Relaxed point defects in NbZnLi5N4 (Pmmn)

Each is one defect in a periodic cell, named by the atoms that it adds and removes. Nearby atoms may have rearranged, and its site needn't be the most stable one. Unless it was free, the lattice is the bulk crystal's, which may come from another functional.

C in place of one N atom (CLi40N31Nb8Zn8, charge -1), loosely relaxed in r2SCAN:
88
Lattice="0 0 -9.8282 6.7639 6.7175 -4.9141 6.7639 -6.7175 -4.9141" pbc="T T T"
Nb 13.522 -0.002 -18.449
N 10.141 -1.661 -16.943
N 10.143 1.661 -16.941
Nb 10.144 -3.354 -15.927
Zn 10.151 0.001 -15.676
N 8.439 -3.329 -14.955
N 8.438 3.325 -14.954
N 8.474 0 -14.553
N 11.828 0.001 -14.551
Zn 6.774 -3.385 -13.813
Zn 6.773 3.377 -13.811
Nb 6.767 -0.007 -13.575
Li 8.736 -1.896 -13.508
Li 11.557 -1.9 -13.496
Li 8.739 1.892 -13.508
Li 11.554 1.896 -13.497
Li 10.146 -0.001 -13.193
N 6.754 -4.98 -12.518
N 6.766 -1.683 -12.546
N 6.766 1.677 -12.548
N 6.752 4.978 -12.516
N 3.399 -1.689 -12.054
N 10.143 -1.667 -12.042
N 3.397 1.686 -12.05
N 10.142 1.666 -12.038
Li 6.76 -3.345 -11.386
Li 6.76 3.34 -11.386
Li 5.362 -5.241 -11.071
Li 8.168 -5.243 -11.084
Li 5.341 -1.454 -11.089
Li 8.171 -1.46 -11.078
Li 5.341 1.451 -11.088
Li 8.168 1.457 -11.077
Li 5.361 5.241 -11.073
Li 8.168 5.24 -11.084
Nb 3.378 -3.355 -11.017
Nb 10.154 -3.345 -11.002
Zn 10.153 0 -10.76
Zn 3.327 -0.003 -10.706
N 5.079 -3.354 -10.022
N 8.447 -3.35 -10.02
N 5.081 3.349 -10.021
N 8.448 3.345 -10.021
N 5.085 -0.001 -9.657
C 1.668 0 -9.618
N 8.467 0 -9.642
N 11.782 -0.001 -9.621
Zn 6.76 -3.354 -8.91
Zn 6.762 3.349 -8.909
Nb 6.766 -0.007 -8.662
Nb 6.765 6.711 -8.652
Li 1.951 -1.897 -8.573
Li 4.774 -1.886 -8.6
Li 8.744 -1.891 -8.587
Li 11.556 -1.895 -8.575
Li 1.952 1.894 -8.578
Li 4.773 1.882 -8.6
Li 8.745 1.887 -8.587
Li 11.554 1.889 -8.577
Li 3.362 0 -8.253
Li 10.161 -0.002 -8.281
N 6.759 -5.018 -7.653
N 6.763 -1.695 -7.633
N 6.763 1.69 -7.636
N 6.758 5.015 -7.649
N 3.4 -1.676 -7.096
N 3.4 1.674 -7.093
Li 6.761 -3.357 -6.473
Li 6.759 3.352 -6.473
Li 8.155 -5.237 -6.169
Li 5.352 -1.471 -6.164
Li 8.176 -1.465 -6.163
Li 5.354 1.468 -6.164
Li 8.173 1.465 -6.161
Li 8.151 5.235 -6.167
Li 5.393 -5.278 -6.131
Nb 3.389 -3.364 -6.09
Li 5.388 5.276 -6.132
Zn 3.381 0 -5.834
N 5.092 -3.365 -5.113
N 5.094 3.358 -5.111
N 1.702 0 -4.724
N 5.062 -0.001 -4.726
Li 1.98 -1.902 -3.676
Li 4.8 -1.904 -3.681
Li 1.981 1.897 -3.678
Li 4.798 1.897 -3.681
Li 3.389 -0.001 -3.338

C in place of one N atom (CLi40N31Nb8Zn8, charge +1, atomic moments summing to 1.2 μB), loosely relaxed in r2SCAN:
88
Lattice="0 0 -9.8282 6.7639 6.7175 -4.9141 6.7639 -6.7175 -4.9141" pbc="T T T"
Nb 13.416 0 -18.415
N 10.146 -1.673 -16.933
N 10.144 1.667 -16.932
Zn 10.146 -0.001 -15.664
N 8.438 -3.383 -14.932
N 8.438 3.375 -14.934
N 8.468 -0.002 -14.551
N 11.826 -0.001 -14.547
Zn 6.747 -3.343 -13.826
Zn 6.749 3.337 -13.83
Nb 6.765 -0.001 -13.569
Li 8.74 -1.886 -13.5
Li 11.555 -1.897 -13.488
Li 8.741 1.883 -13.503
Li 11.555 1.891 -13.492
Li 10.15 -0.002 -13.188
N 6.768 -1.697 -12.553
N 6.768 1.696 -12.555
N 6.754 -5.023 -12.535
N 6.754 5.02 -12.537
N 3.385 -1.672 -12.033
N 10.147 -1.665 -12.02
N 3.384 1.667 -12.033
N 10.148 1.661 -12.019
Li 6.761 -3.35 -11.38
Li 6.763 3.347 -11.383
Li 8.165 -5.26 -11.057
Li 5.367 -1.464 -11.086
Li 8.164 -1.468 -11.073
Li 5.369 1.462 -11.085
Li 8.164 1.467 -11.072
Li 8.168 5.259 -11.06
Li 5.35 -5.243 -11.041
Nb 3.389 -3.36 -11.003
Nb 3.388 3.355 -11.001
Li 5.351 5.24 -11.036
Zn 3.402 -0.001 -10.752
Zn 10.121 -0.001 -10.761
N 5.089 -3.364 -10.025
N 8.443 -3.361 -10.031
N 5.09 3.362 -10.026
N 8.444 3.358 -10.031
C 1.717 -0.001 -9.664
N 5.077 0 -9.655
N 8.471 0 -9.632
N 11.787 0 -9.617
Zn 6.769 -3.362 -8.907
Zn 6.77 3.357 -8.908
Nb 6.769 -0.001 -8.655
Li 4.803 -1.913 -8.593
Li 8.734 -1.906 -8.581
Li 11.498 -1.95 -8.587
Li 4.803 1.909 -8.594
Li 8.733 1.899 -8.583
Li 11.497 1.947 -8.585
Li 1.999 -1.985 -8.534
Li 1.996 1.982 -8.528
Li 10.111 0.001 -8.265
Li 3.518 0 -8.241
N 6.759 -5.022 -7.638
N 6.766 -1.694 -7.637
N 6.766 1.693 -7.64
N 6.758 5.02 -7.636
N 3.385 -1.663 -7.121
N 3.387 1.659 -7.12
Li 6.741 -3.349 -6.479
Li 6.741 3.345 -6.481
Li 8.189 -5.175 -6.255
Li 8.191 5.169 -6.255
Li 5.361 -5.247 -6.153
Li 5.36 -1.456 -6.166
Li 8.162 -1.462 -6.161
Li 5.36 1.456 -6.166
Li 8.165 1.463 -6.16
Li 5.36 5.246 -6.155
Nb 3.381 -3.36 -6.099
Nb 3.38 3.356 -6.099
Zn 3.381 0.001 -5.83
N 5.082 -3.359 -5.113
N 5.081 3.355 -5.113
N 1.702 -0.001 -4.722
N 5.061 -0.001 -4.725
Li 1.987 -1.896 -3.698
Li 4.786 -1.882 -3.681
Nb 0.001 -0.002 -3.734
Li 1.986 1.891 -3.7
Li 4.785 1.88 -3.683
Li 3.38 -0.002 -3.355

C in place of one N atom (CLi40N31Nb8Zn8, atomic moments summing to 0.6 μB), loosely relaxed in r2SCAN:
88
Lattice="0 0 -9.8282 6.7639 6.7175 -4.9141 6.7639 -6.7175 -4.9141" pbc="T T T"
Nb 13.455 -0.004 -18.408
N 10.141 -1.674 -16.935
N 10.139 1.669 -16.933
Zn 10.144 -0.001 -15.673
N 8.441 -3.385 -14.939
N 8.442 3.376 -14.938
N 8.469 -0.001 -14.555
N 11.823 -0.001 -14.556
Zn 6.758 -3.369 -13.821
Zn 6.76 3.362 -13.824
Nb 6.767 -0.006 -13.572
Li 8.738 -1.9 -13.504
Li 11.554 -1.901 -13.492
Li 8.741 1.893 -13.507
Li 11.552 1.895 -13.495
Li 10.144 -0.002 -13.192
N 6.769 -1.693 -12.554
N 6.768 1.691 -12.557
N 6.753 -5.007 -12.529
N 6.762 5.01 -12.53
N 3.394 -1.678 -12.049
N 10.143 -1.667 -12.034
N 3.391 1.67 -12.043
N 10.142 1.665 -12.032
Li 6.759 -3.348 -11.384
Li 6.762 3.344 -11.385
Li 5.349 -5.238 -11.057
Li 8.169 -5.25 -11.065
Li 5.356 -1.456 -11.088
Li 8.168 -1.462 -11.077
Li 5.359 1.452 -11.087
Li 8.167 1.461 -11.076
Li 5.349 5.236 -11.053
Li 8.175 5.251 -11.066
Nb 3.385 -3.35 -11.009
Nb 10.152 -3.344 -11
Nb 3.385 3.355 -11.01
Zn 10.14 0 -10.759
Zn 3.368 -0.002 -10.738
N 5.082 -3.357 -10.025
N 8.444 -3.356 -10.026
N 5.084 3.351 -10.027
N 8.444 3.352 -10.029
N 5.087 -0.001 -9.654
C 1.701 0.004 -9.628
N 8.466 0.001 -9.637
N 11.778 0.003 -9.611
Zn 6.763 -3.357 -8.909
Zn 6.765 3.352 -8.909
Nb 6.77 -0.006 -8.651
Nb 6.76 6.71 -8.662
Li 4.792 -1.893 -8.596
Li 8.736 -1.897 -8.585
Li 11.522 -1.912 -8.588
Li 4.791 1.891 -8.595
Li 8.739 1.893 -8.587
Li 11.52 1.908 -8.585
Li 2 -1.941 -8.538
Li 1.991 1.928 -8.527
Li 10.139 -0.001 -8.273
Li 3.418 0.006 -8.243
N 6.754 -5.024 -7.654
N 6.753 5.019 -7.652
N 6.766 -1.698 -7.632
N 6.765 1.695 -7.636
N 3.397 -1.672 -7.103
N 3.401 1.673 -7.094
Li 6.753 -3.364 -6.477
Li 6.753 3.359 -6.478
Li 8.162 -5.245 -6.239
Li 5.357 -1.467 -6.164
Li 8.167 -1.471 -6.159
Li 5.358 1.467 -6.162
Li 8.167 1.469 -6.159
Li 8.161 5.241 -6.23
Li 5.374 -5.271 -6.143
Nb 3.388 -3.365 -6.092
Li 5.374 5.273 -6.142
Zn 3.385 0.001 -5.831
N 5.089 -3.367 -5.111
N 5.09 3.362 -5.108
N 1.704 0 -4.726
N 5.065 -0.001 -4.725
Li 1.982 -1.899 -3.69
Li 4.795 -1.896 -3.682
Li 1.983 1.894 -3.693
Li 4.792 1.89 -3.681
Li 3.389 -0.003 -3.35
